Relaxed surfaces of CoTlTe2 (P-3m1)

Miller indices refer to the conventional cell with roughly a = 3.9 Å, c = 7.9 Å. A slab's termination, or an adsorbate's site, needn't be the most stable one. Unless it was free, the lattice is the bulk crystal's, which may come from another functional.

A (0001) slab (4 Co, 8 Te and 4 Tl atoms, net moment 0.4 μB), relaxed in r2SCAN:
16
Lattice="3.9081 0 0 0 6.769 0 0 0 29.9494" pbc="T T F"
Tl 0 6.719 7.58
Te 1.954 1.153 9.813
Te 0 4.484 9.822
Co 1.954 3.4 11.119
Co 0 6.748 11.104
Te 0 2.247 12.392
Te 1.954 5.649 12.36
Tl 1.954 3.391 14.979
Tl 0 6.762 14.97
Te 1.954 1.138 17.558
Te 0 4.505 17.589
Co 1.954 3.406 18.845
Co 0 6.753 18.831
Te 0 2.232 20.137
Te 1.954 5.669 20.128
Tl 1.954 3.435 22.37

A (0001) slab (2 Co, 4 Te and 2 Tl atoms, net moment 0.5 μB), relaxed in r2SCAN with the first 3 atoms held:
8
Lattice="3.9081 0 0 -1.9541 3.3845 0 0 0 27.337" pbc="T T F"
Tl 0 0 12.362
Te 1.954 1.128 14.975
Co 0 0 16.25
Te 1.954 1.128 7.273
Co 0 0 8.592
Te 0 2.256 9.787
Te 0 2.256 17.567
Tl 0 0 19.894

A (01-13) slab (12 Co, 24 Te and 12 Tl atoms, net moment 2.3 μB), relaxed in r2SCAN:
48
Lattice="7.8162 0 0 -1.9541 12.7883 0 0 0 26.7458" pbc="T T F"
Tl -0.01 1.997 7.401
Te 1.952 11.725 7.941
Te 5.861 11.685 7.881
Te 1.955 8.476 8.449
Te 5.858 8.424 8.517
Co 0.008 10.14 8.494
Co 3.897 10.143 8.493
Tl 1.925 5.091 9.39
Tl 5.894 5.106 9.368
Te 1.99 1.711 9.926
Te 5.824 1.709 9.929
Co 3.907 0.043 10.326
Co -0.002 0.074 10.3
Te -0.009 11.269 10.745
Te 3.915 11.269 10.74
Tl 0.02 8 11.074
Tl 3.886 7.991 11.075
Te -0.004 4.405 12.008
Te 3.911 4.42 11.995
Co 1.95 2.702 12.309
Co 5.865 2.699 12.315
Te 0 1.071 12.644
Te 3.907 1.065 12.685
Tl 1.954 10.441 13.365
Tl 5.862 10.409 13.38
Te 1.954 6.99 14.102
Te 5.864 6.996 14.061
Co 0.004 5.36 14.437
Co 3.906 5.363 14.431
Te 1.958 3.657 14.738
Te 5.86 3.641 14.751
Tl 1.934 0.062 15.672
Tl 5.884 0.071 15.67
Te 0.009 9.581 16.001
Te 3.901 9.58 16.005
Co 1.956 7.988 16.446
Co 5.863 8.019 16.42
Te -0.036 6.351 16.819
Te 3.947 6.352 16.816
Tl 0.029 2.97 17.356
Tl 3.876 2.955 17.378
Te 1.959 12.426 18.229
Co -0.008 10.71 18.252
Co 3.92 10.707 18.253
Te 5.862 12.374 18.297
Te 5.865 9.125 18.805
Te 1.956 9.165 18.864
Tl 1.964 6.064 19.344

A (01-12) slab (5 Co, 10 Te and 5 Tl atoms, net moment 1.1 μB), relaxed in r2SCAN:
20
Lattice="3.9081 0 0 0 10.3085 0 0 0 24.6378" pbc="T T F"
Te 0 6.461 7.089
Te 0 9.761 7.196
Tl 0 2.754 7.282
Co 1.954 8.119 7.439
Tl 1.954 5.449 9.499
Co 0 0.07 9.773
Te 1.954 1.788 9.77
Te 1.954 8.742 9.874
Te 0 0.533 12.31
Co 1.954 2.222 12.319
Te 0 3.912 12.327
Tl 0 7.377 12.319
Te 1.954 6.012 14.763
Te 1.954 2.657 14.867
Co 0 4.375 14.865
Tl 1.954 9.305 15.138
Co 1.954 6.635 17.199
Tl 0 1.691 17.356
Te 0 4.992 17.442
Te 0 8.292 17.549
